Relaxed structures from a DFT study of these cases:
- an O vacancy with added N near the interface of amorphous SiO2 on amorphous InGaZnO4 (model 2)
- an O vacancy near the interface of amorphous SiO2 on amorphous InGaZnO4 (model 2)

They can include metastable forms and reference structures, such as a clean host or a free molecule. Learned potentials proposed many of the starting structures, and made any amorphous part.

A periodic cell (Ga20In20NO149Si35Zn20, charge +3), relaxed in r2SCAN:
245
Lattice="11 0 0 0 11 0 0 0 26.7144" pbc="T T T"
O 4.615 3.017 0.012
In 0.004 9.125 0.031
O 6.783 1.211 0.19
O 3.497 9.05 0.227
Zn 8.82 0.967 0.253
Zn 10.475 3.28 0.479
O 7.111 3.76 0.562
O 6.993 6.691 0.747
Zn 5.646 10.848 0.845
O 6.724 9.262 0.977
O 9.639 10.456 1.086
Ga 2.41 10.483 1.249
Zn 0.708 5.888 1.353
N 9.642 7.854 1.369
Zn 2.268 2.534 1.621
O 9.273 2.325 1.691
O 0.816 4.005 1.725
O 4.183 6.219 1.689
Zn 3.004 7.762 1.66
O 9.835 6.732 1.797
O 4.109 0.053 1.854
O 1.264 9.094 1.896
O 1.498 0.863 2.17
Zn 10.455 0.801 2.473
In 8.284 9.361 2.486
In 5.961 6.566 2.629
In 7.78 3.38 2.707
O 1.638 6.67 2.874
O 3.232 3.259 3.073
In 3.136 5.282 3.303
O 6.478 1.958 3.444
O 9.368 4.629 3.504
O 3.57 8.689 3.515
Ga 4.557 10.222 3.505
O 6.588 4.851 3.603
O 7.657 7.522 3.646
O 8.895 10.957 3.617
Ga 1.079 8.367 3.734
O 6.409 10.121 3.74
In 0.249 3.778 3.775
Zn 4.688 2.392 4.03
O 0.113 1.818 4.199
Ga 9.02 6.311 4.231
Zn 1.868 0.879 4.282
O 4.57 6.338 4.425
O 10.483 7.417 4.441
O 3.84 0.592 4.535
Ga 7.292 0.701 4.54
O 0.837 10.089 4.628
O 1.567 4.789 5.122
Zn 10.095 0.229 5.167
Ga 5.767 5.112 5.321
Ga 3.711 7.798 5.325
Zn 6.861 8.677 5.253
O 1.846 7.896 5.481
O 8.646 1.53 5.611
O 4.503 3.713 5.569
O 4.991 9.066 5.91
O 9.363 5.542 6.081
O 8.314 9.624 6.14
O 2.264 1.925 6.218
Ga 2.739 3.718 6.202
In 0.392 6.482 6.205
O 6.549 6.749 6.184
O 6.242 0.925 6.258
O 7.085 4.19 6.39
In 9.053 3.298 6.53
Ga 1.099 9.643 6.475
In 4.329 0.09 6.552
O 10.949 0.126 6.942
O 3.844 6.721 6.943
Ga 7.754 5.847 7.236
Zn 6.217 2.657 7.317
O 2.69 9.982 7.297
Zn 7.931 0.38 7.361
Ga 0.85 1.636 7.42
O 10.894 3.257 7.457
Zn 5.403 7.725 7.507
O 10.976 8.44 7.454
Ga 9.128 8.86 7.587
O 2.725 4.196 7.98
O 8.087 2.261 8.178
O 1 6.138 8.218
O 8.602 7.212 8.19
Ga 2.964 6.079 8.394
O 4.451 0.691 8.591
O 8.391 10.052 8.822
Zn 3.387 2.554 8.883
O 5.411 3.14 8.976
Zn 0.438 4.407 8.97
O 7.288 5.263 8.98
O 5.45 8.813 8.993
O 1.669 1.565 9.053
In 3.555 9.771 9.205
Ga 0.667 7.909 9.278
O 2.576 7.766 9.523
O 4.281 5.882 9.739
Ga 8.809 6.172 9.825
Ga 8.649 2.71 9.88
Ga 5.733 4.726 9.868
O 0.509 9.656 10.046
O 10.005 1.501 10.146
Zn 9.779 10.568 10.132
O 9.547 4.394 10.165
O 10.382 7.125 10.309
In 5.341 1.416 10.444
In 6.966 8.947 10.399
Ga 0.729 1.943 10.564
O 3.708 2.635 10.848
O 1.072 3.809 10.819
O 7.375 2.152 11.118
O 7.885 7.112 11.126
O 3.468 10.594 11.08
Ga 3.749 7.078 11.156
O 6.066 10.664 11.295
O 8.682 9.726 11.587
Ga 2.778 3.892 11.698
O 5.978 4.757 11.687
O 5.352 7.913 11.844
In 1.565 10.093 11.78
Zn 10.573 4.658 11.981
O 0.946 1.095 12.14
O 3.064 5.655 12.22
In 9.667 7.94 12.288
O 2.731 8.233 12.274
In 7.54 0.351 12.559
Zn 6.949 3.402 12.678
In 6.716 6.405 12.771
In 4.373 9.649 12.794
O 10.801 6.291 12.883
Zn 1.48 7.045 13.213
O 0.338 9.037 13.315
O 6.134 1.892 13.492
O 2.56 3.42 13.45
O 8.11 4.741 13.517
O 10.35 3.453 13.611
O 9.02 0.706 13.83
O 8.172 7.561 13.823
O 2.481 10.445 13.818
In 0.938 2.09 13.946
O 5.691 10.508 14.12
In 3.464 5.063 14.301
O 5.279 6.221 14.377
Si 1.166 9.832 14.512
Si 9.181 4.089 14.584
Si 5.608 1.008 14.763
O 0.195 0.06 14.983
O 2.184 6.502 15.103
Si 9.55 10.957 15.13
O 4.139 1.471 15.262
O 9.003 9.463 15.307
O 8.297 2.996 15.389
Si 8.178 8.086 15.361
O 4.039 8.238 15.6
Si 5.306 7.226 15.691
O 1.641 2.434 15.781
O 9.851 4.987 15.77
O 6.607 8.141 15.778
O 1.444 8.904 15.789
O 6.614 1.127 16.03
O 3.88 3.94 16.149
Si 2.545 7.766 16.084
Si 3.167 2.368 16.182
O 9.212 0.759 16.475
Si 8.007 1.827 16.463
O 8.858 7.206 16.508
O 5.082 6.194 16.921
Si 9.39 5.809 17.098
Si 4.648 4.72 17.415
O 3.189 1.918 17.722
O 2.596 7.541 17.665
O 5.916 3.857 17.823
O 8.23 5.041 17.928
O 8.002 2.388 17.965
O 10.552 6.151 18.171
O 0.782 0.72 18.449
Si 7.396 3.776 18.478
O 3.612 4.81 18.625
Si 2.042 1.72 18.839
Si 2.59 7.9 19.245
O 1.383 3.123 19.304
O 9.88 9.739 19.29
Si 10.865 0.018 19.598
O 2.995 9.425 19.576
Si 10.854 6.522 19.725
O 1.135 7.494 19.795
O 2.898 1.047 20.049
O 3.657 6.998 20.041
O 7.321 3.691 20.082
Si 3.772 5.403 20.132
O 9.911 1.104 20.365
O 0.103 5.119 20.525
O 9.692 7.394 20.47
Si 9.283 8.954 20.619
Si 2.544 10.579 20.626
Si 1.236 3.964 20.673
O 5.227 5.127 20.695
O 0.942 10.499 20.712
O 2.637 4.702 21.035
O 7.684 9.001 20.973
Si 6.52 4.41 21.276
Si 9.351 0.563 21.791
O 7.496 5.561 21.847
O 7.729 0.505 21.905
O 0.948 2.889 21.857
O 9.774 9.951 21.875
O 3.139 10.463 22.111
Si 7.207 9.975 22.204
O 5.616 9.839 22.297
O 6.002 3.336 22.375
O 9.965 1.499 22.958
Si 4.417 10.583 23.063
Si 0.384 2.236 23.199
Si 8.222 5.951 23.21
O 8.895 7.422 23.303
O 4.912 1.093 23.381
O 9.51 4.968 23.416
Si 5.328 2.623 23.627
O 7.76 9.673 23.731
O 1.311 1.174 24.036
O 3.942 3.319 24.198
O 0.333 3.426 24.31
Si 8.864 8.663 24.346
O 7.166 5.703 24.404
O 0.846 5.963 24.393
Si 10.667 4.862 24.503
O 4.049 9.887 24.488
O 10.27 9.227 24.844
O 6.415 2.769 24.855
O 3.124 7.37 24.854
Si 2.039 6.327 25.432
Si 4 8.605 25.462
Si 1.112 1.175 25.645
O 5.533 8.076 25.626
Si 3.383 3.438 25.7
O 8.198 8.069 25.764
O 2.732 4.904 25.931
O 9.977 4.862 26.042
O 10.646 1.632 26.173
O 2.248 2.32 26.234
In 7.915 5.318 26.182
O 1.497 10.741 26.308
Si 6.201 2.673 26.451
Si 6.806 8.069 26.582
O 1.308 7.052 26.696

A periodic cell (Ga20In20NO149Si35Zn20, charge +4, net moment 1 μB), relaxed in r2SCAN:
245
Lattice="11 0 0 0 11 0 0 0 26.7144" pbc="T T T"
O 4.683 3.419 0.038
In 8.345 5.603 0.024
O 3.462 9.016 0.119
O 1.413 6.903 0.203
O 6.609 1.49 0.37
Zn 10.663 3.082 0.443
Zn 8.393 1.072 0.561
O 7.208 3.945 0.69
N 10.836 8.281 0.702
O 7.011 7.053 0.816
O 6.548 9.546 0.784
O 9.357 10.502 0.982
Ga 2.663 10.45 1.064
Zn 5.585 0.159 1.301
O 3.861 0.791 1.359
Zn 0.373 5.709 1.426
Zn 2.956 7.604 1.451
Zn 2.509 2.228 1.609
O 9.376 2.291 1.707
O 0.905 3.824 1.795
O 4.183 6.16 1.767
O 0.054 8.585 1.808
O 9.434 5.769 1.888
O 1.306 0.472 1.967
In 7.95 9.476 2.393
Zn 10.377 0.699 2.5
In 5.963 6.635 2.599
In 7.968 3.444 2.742
O 3.104 9.268 2.668
O 1.587 6.675 2.823
O 3.107 3.164 3.179
In 3.062 5.21 3.305
O 6.181 10.502 3.275
O 6.532 2.2 3.548
O 7.642 7.728 3.514
O 7.071 5.175 3.639
O 8.794 10.924 3.576
Ga 8.96 6.093 3.671
Ga 4.463 9.933 3.723
In 0.446 3.427 3.82
Zn 1.794 0.279 3.915
Zn 4.632 2.291 3.978
Ga 0.913 7.871 4.05
O 0.234 1.446 4.233
O 9.481 4.155 4.211
O 3.694 0.476 4.435
Ga 7.225 0.774 4.519
O 4.553 6.209 4.453
O 10.351 6.938 4.609
O 0.73 9.637 4.623
O 1.633 4.63 5.168
O 4.946 8.879 5.181
Zn 10.003 10.974 5.223
Ga 5.911 5.064 5.284
Zn 6.96 8.409 5.393
O 4.632 3.647 5.525
O 1.946 7.531 5.611
O 8.634 1.342 5.681
Ga 3.833 7.5 5.706
O 8.375 9.521 6.088
O 6.144 0.855 6.186
Ga 2.897 3.669 6.235
O 6.627 6.644 6.169
O 7.175 4.124 6.333
In 9.178 3.201 6.394
In 0.329 6.148 6.378
O 2.549 1.857 6.503
Ga 1.163 9.453 6.526
In 4.116 0.354 6.558
O 0.137 10.989 6.873
O 9.573 5.207 7.003
O 2.874 9.725 7.148
Zn 6.271 2.66 7.281
Ga 7.821 5.733 7.266
O 4.076 6.638 7.255
Zn 7.886 0.367 7.367
O 0.01 3.052 7.438
Ga 0.964 1.496 7.487
O 10.979 8.301 7.48
Ga 9.134 8.815 7.612
O 2.88 4.176 7.981
O 8.101 2.253 8.129
O 8.388 7.283 8.26
O 1.031 6.024 8.376
Zn 5.659 6.957 8.361
Ga 2.922 5.983 8.535
O 4.428 0.59 8.624
O 8.437 10.091 8.778
Zn 3.355 2.517 8.912
Zn 0.115 4.353 8.94
O 5.453 3.003 8.963
O 6.917 5.459 8.966
O 5.565 8.736 8.958
O 1.698 1.45 9.171
In 3.672 9.644 9.178
Ga 0.66 7.867 9.343
O 2.576 7.752 9.572
O 4.279 5.867 9.849
Ga 8.708 6.209 9.829
Ga 8.556 2.653 9.862
Ga 5.575 4.508 10.017
O 9.377 4.407 10.111
O 0.506 9.63 10.055
Zn 9.793 10.563 10.134
O 9.956 1.505 10.163
O 10.303 7.127 10.296
In 6.989 8.975 10.438
In 5.24 1.33 10.504
Ga 0.668 1.946 10.594
O 3.831 2.885 10.824
O 0.974 3.808 10.822
O 7.31 2.14 11.128
O 3.522 10.572 11.061
O 7.847 7.123 11.168
Ga 3.722 7.079 11.269
O 6.072 10.642 11.358
O 8.689 9.75 11.584
Ga 2.666 3.912 11.728
O 5.971 4.737 11.774
In 1.594 10.121 11.764
O 5.323 7.915 11.897
Zn 10.515 4.663 12.016
O 0.961 1.112 12.161
O 2.978 5.668 12.272
In 9.655 7.962 12.306
O 2.706 8.262 12.33
In 7.542 0.37 12.595
Zn 6.968 3.394 12.735
In 6.707 6.408 12.818
O 10.787 6.313 12.866
In 4.363 9.648 12.876
Zn 1.45 7.062 13.283
O 0.315 9.079 13.302
O 6.147 1.891 13.526
O 2.545 3.406 13.465
O 8.139 4.758 13.511
O 10.349 3.452 13.636
O 8.158 7.609 13.829
O 2.46 10.483 13.824
O 9.021 0.766 13.853
In 0.931 2.082 13.997
O 5.696 10.525 14.176
In 3.443 5.054 14.342
O 5.255 6.233 14.396
Si 1.14 9.859 14.508
Si 9.192 4.118 14.608
Si 5.621 1.029 14.813
O 0.181 0.09 15.006
O 2.168 6.505 15.141
Si 9.53 0.017 15.165
O 4.144 1.5 15.273
O 8.955 9.531 15.319
Si 8.149 8.143 15.366
O 8.292 3.067 15.45
O 4.006 8.271 15.565
O 9.883 5.057 15.74
Si 5.279 7.265 15.693
O 1.67 2.495 15.809
O 6.576 8.185 15.765
O 1.41 8.909 15.768
O 6.615 1.188 16.085
Si 2.525 7.794 16.099
Si 3.196 2.407 16.208
O 3.927 3.973 16.18
O 9.21 0.832 16.508
Si 8.002 1.901 16.535
O 8.833 7.254 16.498
O 5.054 6.262 16.939
Si 9.44 5.881 17.072
Si 4.677 4.779 17.451
O 3.234 1.96 17.741
O 2.603 7.617 17.681
O 5.98 3.98 17.867
O 8 2.463 18.04
O 8.338 5.095 17.954
O 10.645 6.272 18.072
O 0.782 0.822 18.377
Si 7.451 3.887 18.545
O 3.651 4.849 18.665
Si 2.031 1.811 18.811
O 9.864 9.84 19.11
O 1.381 3.238 19.208
Si 2.602 7.968 19.269
Si 10.843 0.1 19.492
Si 10.845 6.623 19.65
O 3.004 9.495 19.599
O 1.14 7.567 19.816
O 3.679 7.058 20.044
O 2.832 1.14 20.054
O 7.382 3.918 20.153
Si 3.765 5.46 20.171
O 9.893 1.169 20.289
O 9.616 7.485 20.291
O 0.033 5.204 20.434
Si 9.203 9.045 20.399
Si 1.181 4.068 20.579
O 0.886 10.545 20.619
Si 2.486 10.66 20.607
O 7.586 9.16 20.651
O 5.169 5.131 20.831
O 2.556 4.81 21.012
Si 6.484 4.428 21.393
Si 9.349 0.589 21.706
O 0.864 2.964 21.721
O 9.682 9.959 21.705
O 7.727 0.593 21.819
O 5.475 10.099 21.923
Si 7.077 10.084 21.906
O 3.01 10.593 22.124
O 6.026 3.191 22.334
O 7.28 5.514 22.266
O 10.049 1.441 22.905
Si 4.375 10.665 22.953
Si 0.431 2.269 23.076
O 8.84 7.372 23.349
O 7.456 9.567 23.412
O 4.897 1.1 23.503
O 9.502 4.904 23.505
Si 8.203 5.89 23.511
Si 5.383 2.619 23.669
O 1.496 1.271 23.843
Si 8.644 8.759 24.128
O 0.435 3.425 24.232
O 4.031 3.419 24.172
O 10.028 9.541 24.35
O 4.105 9.823 24.314
Si 10.701 4.811 24.541
O 0.735 6.057 24.469
O 2.971 7.445 24.806
O 6.454 2.839 24.906
O 7.466 5.748 24.934
Si 3.97 8.61 25.33
Si 1.423 1.289 25.451
Si 1.968 6.375 25.455
O 5.455 7.997 25.553
Si 3.482 3.604 25.661
O 8.117 8.456 25.677
O 2.725 4.993 25.851
O 10.887 1.491 26.038
O 1.711 10.783 26.049
O 10.209 4.712 26.128
In 10.621 10.282 26.054
O 2.408 2.414 26.15
Si 6.233 2.974 26.504
Si 6.725 8.277 26.473

A periodic cell (Ga20In20NO149Si35Zn20, charge +2, net moment 1 μB), relaxed in r2SCAN:
245
Lattice="11 0 0 0 11 0 0 0 26.7144" pbc="T T T"
In 8.336 5.552 0.002
O 3.512 9.002 0.048
O 1.637 6.887 0.086
Zn 8.938 1.26 0.233
O 6.991 1.398 0.28
Zn 10.89 3.359 0.583
O 7.203 3.89 0.606
O 6.958 6.943 0.769
O 6.745 9.465 0.913
O 9.515 10.6 0.997
Ga 2.789 10.435 1.057
O 4.136 0.654 1.279
N 10.565 7.941 1.257
Zn 5.935 0.189 1.354
Zn 0.318 6.098 1.389
Zn 2.943 7.647 1.431
Zn 2.881 2.1 1.619
O 4.165 6.177 1.716
O 9.601 2.454 1.804
O 0.98 4.283 1.947
O 1.528 0.579 2.008
O 9.165 5.462 1.998
Zn 10.504 0.724 2.416
In 8.261 9.468 2.43
O 10.32 8.514 2.464
In 5.916 6.641 2.585
O 3.204 9.307 2.612
In 8.016 3.526 2.664
O 1.603 6.883 2.854
O 3.298 3.199 3.08
In 2.896 5.213 3.118
O 6.296 10.492 3.347
O 6.622 2.218 3.495
O 7.582 7.722 3.518
O 8.886 0.02 3.6
O 6.944 5.168 3.686
Ga 8.817 6.122 3.716
Ga 4.532 9.991 3.67
In 0.263 3.515 3.752
Zn 1.859 0.378 3.949
Ga 0.634 8.001 3.944
Zn 4.757 2.356 3.994
O 0.296 1.538 4.215
O 3.767 0.533 4.409
O 9.381 4.179 4.377
O 4.405 6.147 4.441
Ga 7.301 0.788 4.479
O 0.713 9.755 4.627
O 10.233 6.904 4.68
O 1.585 4.622 5.124
O 4.848 8.865 5.132
Zn 10.103 0.145 5.179
Ga 5.823 5.088 5.279
Zn 6.846 8.451 5.329
O 4.64 3.604 5.609
Ga 3.675 7.488 5.582
O 1.791 7.623 5.594
O 8.634 1.36 5.73
O 8.222 9.545 6.1
O 6.128 0.918 6.176
Ga 2.847 3.667 6.166
O 6.538 6.687 6.207
In 0.313 6.135 6.327
In 9.121 3.242 6.412
O 7.133 4.194 6.361
In 4.109 0.38 6.524
O 2.511 1.857 6.484
Ga 1.129 9.447 6.489
O 0.095 10.996 6.903
O 2.821 9.8 7.148
O 9.567 5.231 7.163
O 3.963 6.74 7.207
Zn 7.817 0.387 7.328
Zn 6.19 2.71 7.256
Ga 7.795 5.773 7.254
Ga 0.933 1.505 7.473
O 10.96 3.049 7.457
O 10.911 8.35 7.496
Ga 9.076 8.865 7.565
O 2.847 4.195 7.919
O 8.026 2.289 8.142
Zn 5.639 7.072 8.139
O 1.002 6.06 8.35
O 8.314 7.354 8.259
Ga 2.884 5.994 8.486
O 4.41 0.628 8.605
O 8.381 10.127 8.778
Zn 3.31 2.558 8.88
Zn 0.002 4.421 8.878
O 5.411 3.059 8.983
O 6.876 5.537 8.961
O 5.506 8.76 8.953
In 3.618 9.681 9.135
O 1.668 1.453 9.161
Ga 0.607 7.883 9.304
O 2.528 7.793 9.575
O 4.185 5.862 9.835
Ga 8.651 6.248 9.801
Ga 8.515 2.683 9.85
Ga 5.561 4.601 9.969
O 9.311 4.44 10.142
O 0.442 9.629 10.077
Zn 9.766 10.604 10.089
O 9.915 1.541 10.182
O 10.271 7.115 10.284
In 6.986 9.022 10.359
In 5.207 1.365 10.468
Ga 0.641 1.987 10.563
O 3.717 2.818 10.826
O 0.93 3.845 10.807
O 3.482 10.586 11.033
O 7.28 2.161 11.132
Ga 3.656 7.116 11.212
O 7.814 7.173 11.158
O 6.04 10.663 11.337
O 8.666 9.781 11.564
Ga 2.628 3.945 11.693
In 1.561 10.143 11.746
O 5.918 4.767 11.753
O 5.268 7.919 11.878
Zn 10.464 4.706 11.963
O 0.915 1.133 12.134
O 2.932 5.701 12.253
In 9.623 7.987 12.272
O 2.667 8.289 12.323
In 7.537 0.408 12.54
Zn 6.913 3.422 12.708
In 6.658 6.448 12.784
In 4.351 9.676 12.809
O 10.735 6.333 12.871
Zn 1.409 7.084 13.245
O 0.286 9.09 13.311
O 2.513 3.44 13.445
O 6.136 1.897 13.519
O 8.078 4.779 13.52
O 10.303 3.48 13.605
O 8.993 0.765 13.841
O 8.129 7.617 13.823
O 2.435 10.513 13.805
In 0.893 2.113 13.949
O 5.64 10.525 14.174
In 3.417 5.089 14.3
O 5.241 6.237 14.404
Si 1.126 9.879 14.496
Si 9.15 4.128 14.586
Si 5.591 1.032 14.791
O 0.158 0.1 15.001
Si 9.51 0.016 15.146
O 2.143 6.532 15.114
O 4.119 1.534 15.244
O 8.935 9.533 15.317
O 8.262 3.06 15.422
Si 8.148 8.134 15.361
O 4.008 8.268 15.6
O 9.851 5.037 15.745
Si 5.272 7.253 15.709
O 1.62 2.499 15.772
O 6.583 8.153 15.804
O 1.422 8.945 15.769
O 6.581 1.185 16.073
Si 2.511 7.802 16.085
Si 3.148 2.426 16.165
O 3.865 3.996 16.165
O 9.18 0.825 16.492
Si 7.974 1.895 16.505
O 8.88 7.267 16.488
O 5.042 6.246 16.954
Si 9.413 5.868 17.074
Si 4.646 4.759 17.439
O 3.186 1.965 17.695
O 2.564 7.57 17.664
O 5.943 3.928 17.82
O 8.254 5.114 17.912
O 7.994 2.465 18.008
O 10.596 6.192 18.127
O 0.763 0.786 18.379
Si 7.411 3.876 18.508
O 3.659 4.807 18.688
Si 2.019 1.777 18.793
O 9.883 9.777 19.175
O 1.379 3.186 19.258
Si 2.594 7.916 19.25
Si 10.846 0.062 19.516
O 2.996 9.447 19.56
Si 10.856 6.544 19.698
O 1.148 7.499 19.817
O 2.873 1.088 19.985
O 3.677 7.02 20.03
O 7.357 3.898 20.112
Si 3.785 5.426 20.192
O 9.894 1.136 20.295
O 9.669 7.429 20.378
O 0.071 5.135 20.491
Si 9.261 8.991 20.494
O 0.917 10.527 20.623
Si 2.517 10.627 20.569
Si 1.215 3.989 20.653
O 5.206 5.162 20.849
O 7.652 9.055 20.77
O 2.598 4.747 21.043
Si 6.518 4.426 21.39
Si 9.336 0.583 21.722
O 7.71 0.535 21.78
O 0.934 2.869 21.791
O 9.733 9.963 21.764
O 5.531 9.882 21.992
Si 7.128 10.008 21.998
O 3.082 10.585 22.061
O 7.399 5.479 22.216
O 6.033 3.188 22.309
O 9.972 1.498 22.898
Si 4.419 10.57 22.936
Si 0.4 2.23 23.161
O 8.838 7.434 23.325
O 5.046 0.985 23.395
O 9.659 5.032 23.465
Si 8.29 5.913 23.479
O 7.582 9.654 23.531
Si 5.438 2.521 23.628
O 1.316 1.154 23.994
O 4.036 3.197 24.152
Si 8.752 8.776 24.211
O 0.435 3.426 24.253
O 4.021 9.778 24.277
O 0.993 5.988 24.407
Si 10.826 4.878 24.537
O 10.142 9.512 24.525
O 6.527 2.741 24.833
O 3.301 7.245 24.786
O 7.532 5.692 24.868
Si 4.082 8.566 25.311
Si 2.215 6.248 25.447
O 5.641 8.185 25.499
Si 1.212 1.177 25.616
Si 3.515 3.364 25.66
O 8.256 8.353 25.751
O 2.855 4.8 25.851
O 10.296 4.875 26.115
O 10.794 1.718 26.209
O 2.396 2.238 26.199
O 1.506 10.687 26.23
Si 6.356 2.804 26.447
In 10.736 9.449 26.437
Si 6.839 8.267 26.539
O 4.758 3.105 26.699

A periodic cell (Ga20In20NO149Si35Zn20, charge +1), relaxed in r2SCAN:
245
Lattice="11 0 0 0 11 0 0 0 26.7144" pbc="T T T"
O 1.766 6.952 0.03
O 3.551 9.038 0.003
In 8.556 5.845 0.118
Zn 8.999 1.253 0.263
O 7.078 1.544 0.301
Zn 10.879 3.38 0.598
O 7.273 4.077 0.594
O 6.989 7.135 0.791
O 6.687 9.662 0.815
N 10.15 7.518 0.884
Ga 2.811 10.457 1.028
O 9.597 10.56 0.995
O 4.147 0.686 1.294
Zn 0.487 6.155 1.277
Zn 5.985 0.418 1.443
Zn 3.048 7.679 1.408
Zn 2.879 2.11 1.638
O 4.13 6.142 1.736
O 9.65 2.472 1.87
O 1.55 0.587 2.005
O 0.992 4.338 1.963
O 9.002 5.372 2.187
O 9.833 8.074 2.261
In 8.171 9.481 2.328
Zn 10.527 0.693 2.413
In 5.969 6.441 2.469
O 3.207 9.313 2.581
In 7.999 3.561 2.767
O 1.615 6.944 2.808
O 3.281 3.18 3.125
In 2.86 5.198 3.14
O 6.626 2.041 3.377
Ga 9.057 6.707 3.39
O 6.302 10.398 3.373
O 7.438 7.682 3.543
O 6.494 4.839 3.599
O 8.9 10.932 3.588
In 0.179 3.465 3.697
Ga 4.528 9.953 3.669
Zn 1.9 0.408 3.942
Zn 4.81 2.373 3.964
Ga 0.792 8.004 4.01
O 0.319 1.492 4.221
O 3.787 0.508 4.407
Ga 7.311 0.696 4.477
O 9.361 3.93 4.479
O 4.233 6.069 4.563
O 0.752 9.749 4.618
O 10.314 7.008 4.695
O 1.515 4.579 5.132
Zn 10.117 0.139 5.153
O 4.788 8.856 5.17
Ga 5.722 5.022 5.275
Zn 6.768 8.395 5.324
O 4.603 3.494 5.665
Ga 3.659 7.461 5.65
O 1.78 7.601 5.657
O 8.603 1.244 5.76
Ga 2.796 3.612 6.142
O 8.141 9.472 6.118
O 6.101 0.874 6.191
O 6.464 6.625 6.21
In 0.284 6.056 6.316
In 9.09 3.157 6.423
O 7.092 4.145 6.356
In 4.085 0.352 6.516
O 2.462 1.809 6.499
Ga 1.096 9.429 6.517
O 0.056 10.963 6.911
O 9.546 5.192 7.184
Ga 7.761 5.712 7.209
O 2.779 9.796 7.179
Zn 7.751 0.317 7.33
Zn 6.138 2.675 7.253
O 3.936 6.807 7.315
Ga 0.901 1.464 7.498
O 10.906 2.991 7.525
O 10.877 8.335 7.525
Ga 9.037 8.819 7.56
O 2.82 4.167 7.897
Zn 5.675 7.076 8.126
O 7.983 2.239 8.153
O 8.261 7.307 8.235
O 0.982 6.042 8.357
Ga 2.86 5.949 8.505
O 4.386 0.603 8.611
O 8.355 10.08 8.794
Zn 3.279 2.538 8.877
Zn 10.946 4.417 8.873
O 5.381 3.035 9.001
O 6.842 5.505 8.965
O 5.49 8.742 8.984
In 3.599 9.652 9.14
O 1.645 1.414 9.186
Ga 0.579 7.852 9.312
O 2.495 7.782 9.631
Ga 8.493 2.66 9.843
Ga 8.6 6.22 9.783
O 4.101 5.785 9.899
Ga 5.53 4.583 9.978
O 0.404 9.588 10.121
Zn 9.75 10.589 10.075
O 9.889 1.522 10.217
O 9.276 4.419 10.156
O 10.23 7.079 10.275
In 6.971 9.022 10.373
In 5.174 1.343 10.467
Ga 0.62 1.983 10.576
O 3.673 2.785 10.838
O 0.912 3.838 10.826
O 3.472 10.568 11.043
O 7.261 2.153 11.137
Ga 3.616 7.113 11.228
O 7.792 7.165 11.154
O 6.026 10.659 11.366
O 8.654 9.777 11.577
Ga 2.619 3.95 11.697
O 5.897 4.758 11.767
In 1.55 10.137 11.758
O 5.242 7.903 11.891
Zn 10.447 4.707 11.96
O 0.898 1.126 12.149
O 2.889 5.708 12.288
In 9.614 7.979 12.253
O 2.657 8.294 12.369
In 7.55 0.421 12.528
Zn 6.911 3.419 12.705
In 6.645 6.445 12.782
In 4.346 9.675 12.823
O 10.722 6.334 12.874
Zn 1.388 7.091 13.275
O 0.272 9.089 13.339
O 6.161 1.89 13.536
O 2.528 3.437 13.455
O 8.077 4.773 13.529
O 10.307 3.476 13.618
O 8.125 7.616 13.822
O 2.42 10.531 13.821
O 8.983 0.775 13.859
In 0.907 2.114 13.957
O 5.623 10.521 14.204
In 3.411 5.101 14.307
O 5.243 6.239 14.417
Si 1.117 9.887 14.512
Si 9.154 4.128 14.594
Si 5.599 1.033 14.801
O 0.15 0.108 15.023
O 2.14 6.538 15.147
Si 9.502 0.025 15.161
O 4.127 1.557 15.231
O 8.93 9.539 15.326
Si 8.153 8.136 15.358
O 8.268 3.072 15.451
O 4.014 8.275 15.602
O 9.865 5.043 15.745
Si 5.278 7.262 15.714
O 1.636 2.521 15.782
O 6.591 8.158 15.811
O 1.428 8.958 15.788
O 6.575 1.199 16.096
Si 2.519 7.816 16.1
Si 3.169 2.452 16.157
O 3.89 4.019 16.17
O 9.169 0.828 16.512
Si 7.97 1.907 16.53
O 8.891 7.271 16.484
O 5.056 6.265 16.969
Si 9.437 5.878 17.073
Si 4.666 4.777 17.452
O 3.232 1.996 17.685
O 2.593 7.6 17.682
O 5.966 3.959 17.849
O 8.288 5.124 17.923
O 7.994 2.478 18.035
O 10.628 6.208 18.118
O 0.826 0.793 18.349
Si 7.436 3.901 18.537
O 3.681 4.824 18.702
Si 2.064 1.798 18.778
O 9.95 9.787 19.138
O 1.412 3.198 19.251
Si 2.625 7.934 19.27
Si 10.905 0.076 19.487
O 3.043 9.459 19.59
Si 10.886 6.554 19.693
O 1.175 7.513 19.825
O 2.929 1.112 19.96
O 3.703 7.031 20.048
O 7.401 3.957 20.142
O 9.954 1.165 20.239
Si 3.816 5.437 20.209
O 9.694 7.447 20.354
O 0.105 5.142 20.481
Si 9.296 9.015 20.453
O 0.967 10.56 20.611
Si 2.567 10.666 20.572
Si 1.246 3.991 20.655
O 7.684 9.099 20.694
O 5.239 5.185 20.865
O 2.627 4.753 21.052
Si 6.548 4.452 21.432
O 7.743 0.592 21.652
Si 9.369 0.621 21.659
O 9.764 10 21.711
O 0.976 2.856 21.779
O 5.558 9.941 21.919
Si 7.157 10.074 21.909
O 3.132 10.682 22.062
O 6.046 3.186 22.297
O 7.389 5.481 22.322
O 9.992 1.516 22.853
Si 4.482 10.615 22.919
Si 0.425 2.227 23.157
O 8.808 7.508 23.296
O 5.165 0.986 23.43
O 7.632 9.768 23.437
O 9.704 5.113 23.467
Si 8.323 5.975 23.545
Si 5.502 2.541 23.654
O 1.314 1.148 24.01
O 4.072 3.165 24.159
O 0.447 3.438 24.219
Si 8.761 8.868 24.165
O 4.055 9.793 24.226
O 1.042 5.993 24.39
Si 10.864 4.891 24.538
O 10.185 9.522 24.513
O 3.343 7.26 24.703
O 6.592 2.844 24.831
O 7.67 5.798 24.984
Si 4.097 8.585 25.265
Si 2.287 6.255 25.398
O 5.642 8.18 25.456
Si 1.219 1.152 25.638
Si 3.562 3.353 25.672
O 8.19 8.554 25.681
O 2.899 4.8 25.818
O 10.377 4.866 26.116
O 10.82 1.743 26.221
O 2.434 2.223 26.198
O 1.481 10.656 26.249
Si 6.46 2.966 26.456
Si 6.812 8.414 26.503
In 10.707 9.26 26.457
O 4.826 3.155 26.696
